Relaxed crystal structures

BiRh3S6 (R-3m), relaxed in r2SCAN+rVV10:
{"group": "R-3m", "cell": {"a": 3.51, "c": 53.458}, "sites": [["Bi", "3a", 0, 0, 0], ["Rh", "3b", 0, 0, 0.5], ["Rh", "6c", 0, 0, 0.4045], ["S", "6c", 0, 0, 0.0923], ["S", "6c", 0, 0, 0.1445], ["S", "6c", 0, 0, 0.2873]]}

BiRh3S6 (R-3), relaxed in r2SCAN+rVV10:
{"group": "R-3", "cell": {"a": 6.136, "c": 19.113}, "sites": [["Bi", "3a", 0, 0, 0], ["Rh", "3b", 0, 0, 0.5], ["Rh", "6c", 0, 0, 0.1717], ["S", "18f", 0.3234, -0.0062, 0.1033]]}

BiRh3S6 (P2/c), relaxed in r2SCAN+rVV10:
{"group": "P2/c", "cell": {"a": 19.747, "b": 5.938, "c": 6.262, "beta": 93.82}, "sites": [["Rh", "4g", 0.0455, 0.2516, 0.0409], ["Rh", "4g", 0.1686, 0.2487, 0.5636], ["Rh", "4g", 0.259, 0.2541, 1.0081], ["Bi", "4g", 0.3985, 0.2161, 0.4703], ["S", "2e", 0, 0.9505, 0.25], ["S", "4g", 0.0656, 0.3912, 0.4029], ["S", "4g", 0.1486, 0.1114, 0.9209], ["S", "4g", 0.2161, 0.4486, 0.2867], ["S", "4g", 0.279, 0.0999, 0.6692], ["S", "4g", 0.3776, 0.3525, 0.0513], ["S", "2f", 0.5, 0.8933, 0.25]]}

BiRh3S6 (Pnma), relaxed in r2SCAN+rVV10:
{"group": "Pnma", "cell": {"a": 10.784, "b": 10.603, "c": 12.71}, "sites": [["Bi", "8d", 0.7623, 0.556, 0.6733], ["Rh", "4c", 0.4121, 0.25, 0.0971], ["Rh", "8d", 0.4153, 0.5848, 0.0965], ["Rh", "4c", 0.4479, 0.25, 0.6248], ["Rh", "8d", 0.4414, 0.5831, 0.6094], ["S", "4c", 0.2013, 0.25, 0.1576], ["S", "8d", 0.1999, 0.5835, 0.1547], ["S", "4c", 0.1134, 0.25, 0.4736], ["S", "8d", 0.1143, 0.5827, 0.4763], ["S", "4c", 0.4988, 0.25, 0.8029], ["S", "8d", 0.5354, 0.5828, 0.7873], ["S", "4c", 0.4161, 0.25, 0.4336], ["S", "8d", 0.4197, 0.5827, 0.4269]]}

BiRh3S6 (P21/c), relaxed in r2SCAN+rVV10:
{"group": "P2_1/c", "cell": {"a": 10.639, "b": 12.694, "c": 12.947, "beta": 123.35}, "sites": [["Bi", "4e", 0.9009, 0.6745, 0.7638], ["Bi", "4e", 0.2857, 0.6715, 0.7681], ["Rh", "4e", 0.3596, 0.0964, 0.4143], ["Rh", "4e", 0.6923, 0.0968, 0.4137], ["Rh", "4e", 0.0245, 0.095, 0.4129], ["Rh", "4e", 0.3826, 0.6126, 0.4507], ["Rh", "4e", 0.7119, 0.6211, 0.4424], ["Rh", "4e", 0.0476, 0.6095, 0.4443], ["S", "4e", 0.215, 0.1554, 0.1994], ["S", "4e", 0.5514, 0.1566, 0.1978], ["S", "4e", 0.8803, 0.1549, 0.198], ["S", "4e", 0.1618, 0.4747, 0.1129], ["S", "4e", 0.4902, 0.4752, 0.1124], ["S", "4e", 0.8258, 0.4744, 0.1138], ["S", "4e", 0.4301, 0.7925, 0.5194], ["S", "4e", 0.7828, 0.7865, 0.5484], ["S", "4e", 0.1071, 0.7885, 0.5351], ["S", "4e", 0.3591, 0.429, 0.4194], ["S", "4e", 0.6939, 0.4333, 0.4147], ["S", "4e", 0.0308, 0.4283, 0.4195]]}

BiRh3S6 (P63/m), relaxed in r2SCAN+rVV10:
{"group": "P6_3/m", "cell": {"a": 10.827, "c": 3.613}, "sites": [["Bi", "2c", "1/3", "2/3", 0.25], ["Rh", "6h", 0.3345, 0.9813, 0.25], ["S", "6h", 0.5914, 0.119, 0.25], ["S", "6h", 0.0815, 0.8113, 0.25]]}

BiRh3S6 (C2/m), relaxed in r2SCAN+rVV10:
{"group": "C2/m", "cell": {"a": 6.154, "b": 10.643, "c": 6.55, "beta": 108.49}, "sites": [["Bi", "2b", 0, 0.5, 0], ["Rh", "2c", 0, 0, 0.5], ["Rh", "4h", 0, 0.6639, 0.5], ["S", "4i", 0.2701, 0, 0.3057], ["S", "8j", 0.2654, 0.3345, 0.3029]]}

BiRh3S6 (Pca21), relaxed in r2SCAN+rVV10:
{"group": "Pca2_1", "cell": {"a": 5.922, "b": 39.511, "c": 6.241}, "sites": [["Rh", "4a", 0.4987, 0.0308, 0.533], ["Rh", "4a", 0.4988, 0.0765, 0.9687], ["Rh", "4a", 0.5011, 0.1381, 0.4687], ["Rh", "4a", 0.5019, 0.1837, 0.0325], ["Rh", "4a", 0.499, 0.2451, 0.5296], ["Rh", "4a", 0.5026, 0.2903, 0.956], ["Bi", "4a", 0.465, 0.3621, 0.4077], ["Bi", "4a", 0.4507, 0.4603, 0.9821], ["S", "4a", 0.36, 0.0211, 0.892], ["S", "4a", 0.6997, 0.0536, 0.2508], ["S", "4a", 0.3601, 0.0862, 0.6096], ["S", "4a", 0.6405, 0.1283, 0.11], ["S", "4a", 0.1999, 0.1608, 0.2507], ["S", "4a", 0.6403, 0.1936, 0.3908], ["S", "4a", 0.3617, 0.2351, 0.891], ["S", "4a", 0.6985, 0.2689, 0.2431], ["S", "4a", 0.3514, 0.3003, 0.6106], ["S", "4a", 0.5895, 0.3495, 0.987], ["S", "4a", 0.1707, 0.4108, 0.1917], ["S", "4a", 0.5952, 0.4704, 0.3945]]}

BiRh3S6 (P212121), relaxed in r2SCAN+rVV10:
{"group": "P2_12_12_1", "cell": {"a": 10.821, "b": 10.642, "c": 12.679}, "sites": [["Bi", "4a", 0.7599, 0.2805, 0.4221], ["Bi", "4a", 0.7682, 0.8997, 0.4218], ["Rh", "4a", 0.414, 0.2503, 0.846], ["Rh", "4a", 0.4126, 0.5836, 0.8455], ["Rh", "4a", 0.4136, 0.9172, 0.8463], ["Rh", "4a", 0.4418, 0.2501, 0.3599], ["Rh", "4a", 0.4511, 0.5823, 0.3621], ["Rh", "4a", 0.4433, 0.9136, 0.3723], ["S", "4a", 0.1961, 0.2541, 0.9062], ["S", "4a", 0.1989, 0.5828, 0.9055], ["S", "4a", 0.1995, 0.9171, 0.9064], ["S", "4a", 0.1133, 0.2467, 0.2248], ["S", "4a", 0.1137, 0.5848, 0.2244], ["S", "4a", 0.1117, 0.9175, 0.2243], ["S", "4a", 0.54, 0.2503, 0.5369], ["S", "4a", 0.5218, 0.5838, 0.5421], ["S", "4a", 0.5488, 0.9164, 0.5369], ["S", "4a", 0.417, 0.2502, 0.1776], ["S", "4a", 0.4201, 0.5825, 0.179], ["S", "4a", 0.4169, 0.9124, 0.1841]]}

BiRh3S6 (Pc), relaxed in r2SCAN+rVV10:
{"group": "Pc", "cell": {"a": 6.129, "b": 40.689, "c": 5.973, "beta": 90.01}, "sites": [["Rh", "2a", 0.5335, 0.0299, 0.499], ["Rh", "2a", 0.0336, 0.0299, 0.0014], ["Rh", "2a", 0.9678, 0.0745, 0.499], ["Rh", "2a", 0.4679, 0.0745, 0.0013], ["Rh", "2a", 0.4679, 0.1344, 0.5012], ["Rh", "2a", 0.9678, 0.1344, 0.999], ["Rh", "2a", 0.0332, 0.1789, 0.5021], ["Rh", "2a", 0.533, 0.1788, 0.9987], ["Rh", "2a", 0.5308, 0.2385, 0.501], ["Rh", "2a", 0.0304, 0.2386, 0.0004], ["Rh", "2a", 0.9593, 0.2828, 0.4954], ["Rh", "2a", 0.4551, 0.2825, 0.0038], ["Bi", "2a", 0.449, 0.3561, 0.5009], ["Bi", "2a", 0.9046, 0.3599, 0.9544], ["Bi", "2a", 0.0328, 0.4515, 0.4416], ["Bi", "2a", 0.5032, 0.4575, 0.0031], ["S", "2a", 0.8945, 0.0205, 0.3596], ["S", "2a", 0.3945, 0.0205, 0.1408], ["S", "2a", 0.2507, 0.0522, 0.7018], ["S", "2a", 0.7507, 0.0522, 0.7985], ["S", "2a", 0.6068, 0.0839, 0.3597], ["S", "2a", 0.1068, 0.0839, 0.1406], ["S", "2a", 0.107, 0.1249, 0.641], ["S", "2a", 0.6072, 0.1248, 0.8591], ["S", "2a", 0.2504, 0.1566, 0.2021], ["S", "2a", 0.7507, 0.1566, 0.2984], ["S", "2a", 0.3936, 0.1885, 0.6414], ["S", "2a", 0.8934, 0.1885, 0.8594], ["S", "2a", 0.893, 0.229, 0.3606], ["S", "2a", 0.3924, 0.2287, 0.1407], ["S", "2a", 0.2442, 0.2616, 0.6997], ["S", "2a", 0.745, 0.262, 0.8004], ["S", "2a", 0.6051, 0.2926, 0.3561], ["S", "2a", 0.1009, 0.2932, 0.1383], ["S", "2a", 0.0149, 0.3397, 0.5571], ["S", "2a", 0.4956, 0.3383, 0.9261], ["S", "2a", 0.2379, 0.4053, 0.2197], ["S", "2a", 0.7019, 0.4068, 0.7118], ["S", "2a", 0.4414, 0.4753, 0.4397], ["S", "2a", 0.9203, 0.4732, 1.0481]]}

BiRh3S6 (P21), relaxed in r2SCAN+rVV10:
{"group": "P2_1", "cell": {"a": 40.589, "b": 6.128, "c": 5.975, "beta": 90.21}, "sites": [["Rh", "2a", 0.03, 0.5341, 0.4995], ["Rh", "2a", 0.03, 0.0341, 0.002], ["Rh", "2a", 0.0747, 0.9684, 0.5006], ["Rh", "2a", 0.0746, 0.4685, 0.003], ["Rh", "2a", 0.1347, 0.4685, 0.5044], ["Rh", "2a", 0.1347, 0.9684, 1.0022], ["Rh", "2a", 0.1794, 0.0339, 0.5065], ["Rh", "2a", 0.1792, 0.5335, 1.0031], ["Rh", "2a", 0.2391, 0.5315, 0.5067], ["Rh", "2a", 0.2392, 0.0308, 0.0061], ["Rh", "2a", 0.2836, 0.9598, 0.5018], ["Rh", "2a", 0.283, 0.4556, 0.0101], ["Bi", "2a", 0.3568, 0.4498, 0.509], ["Bi", "2a", 0.3609, 0.9035, 0.9634], ["Bi", "2a", 0.4537, 0.0303, 0.4524], ["Bi", "2a", 0.4565, 0.48, 0.0107], ["S", "2a", 0.0206, 0.8952, 0.3599], ["S", "2a", 0.0206, 0.3951, 0.1411], ["S", "2a", 0.0523, 0.2513, 0.703], ["S", "2a", 0.0523, 0.7513, 0.7995], ["S", "2a", 0.0841, 0.6073, 0.3615], ["S", "2a", 0.0841, 0.1074, 0.1425], ["S", "2a", 0.1252, 0.1075, 0.6439], ["S", "2a", 0.1251, 0.6078, 0.862], ["S", "2a", 0.1569, 0.251, 0.206], ["S", "2a", 0.157, 0.7513, 0.3021], ["S", "2a", 0.189, 0.3943, 0.6461], ["S", "2a", 0.189, 0.8939, 0.8641], ["S", "2a", 0.2297, 0.8938, 0.3663], ["S", "2a", 0.2291, 0.3927, 0.1465], ["S", "2a", 0.2622, 0.2445, 0.7058], ["S", "2a", 0.2626, 0.7457, 0.8063], ["S", "2a", 0.2933, 0.6057, 0.3624], ["S", "2a", 0.2939, 0.1014, 0.145], ["S", "2a", 0.3412, 0.0141, 0.5642], ["S", "2a", 0.3386, 0.4961, 0.9309], ["S", "2a", 0.4062, 0.244, 0.2144], ["S", "2a", 0.4076, 0.6916, 0.7283], ["S", "2a", 0.4773, 0.4317, 0.4406], ["S", "2a", 0.4719, 0.9093, 0.0519]]}

BiRh3S6 (C2/m), relaxed in r2SCAN+rVV10:
{"group": "C2/m", "cell": {"a": 20.628, "b": 3.491, "c": 13.473, "beta": 131.13}, "sites": [["Bi", "4i", 0.1298, 0, 0.2308], ["Rh", "4i", 0.1354, 0, 0.5769], ["Rh", "4i", 0.165, 0, 0.0704], ["Rh", "4i", 0.4361, 0, 0.2442], ["S", "4i", 0.0386, 0, 0.3435], ["S", "4i", 0.1643, 0, 0.8699], ["S", "4i", 0.2399, 0, 0.811], ["S", "4i", 0.2944, 0, 0.4423], ["S", "4i", 0.4332, 0, 0.4106], ["S", "4i", 0.4349, 0, 0.062]]}

BiRh3S6 (P-1), relaxed in r2SCAN+rVV10:
{"group": "P-1", "cell": {"a": 10.454, "b": 7.013, "c": 13.478, "alpha": 90.38, "beta": 130.54, "gamma": 79.84}, "sites": [["Bi", "2i", 0.2561, 0.9694, 0.2288], ["Bi", "2i", 0.2586, 0.4186, 0.2306], ["Rh", "2i", 0.2698, 0.9303, 0.5767], ["Rh", "2i", 0.2729, 0.4294, 0.5781], ["Rh", "2i", 0.3287, 0.9228, 0.0698], ["Rh", "2i", 0.3287, 0.4202, 0.0696], ["Rh", "2i", 0.8721, 0.7799, 0.244], ["Rh", "2i", 0.8717, 0.2805, 0.2444], ["S", "2i", 0.0767, 0.9783, 0.3438], ["S", "2i", 0.0774, 0.4768, 0.3441], ["S", "2i", 0.3284, 0.9186, 0.8704], ["S", "2i", 0.3293, 0.4181, 0.8698], ["S", "2i", 0.4804, 0.8772, 0.8123], ["S", "2i", 0.4817, 0.3771, 0.8112], ["S", "2i", 0.5881, 0.8593, 0.4412], ["S", "2i", 0.5894, 0.3544, 0.4429], ["S", "2i", 0.8656, 0.7834, 0.4101], ["S", "2i", 0.8659, 0.2847, 0.4106], ["S", "2i", 0.8712, 0.7777, 0.0629], ["S", "2i", 0.8703, 0.2777, 0.0626]]}
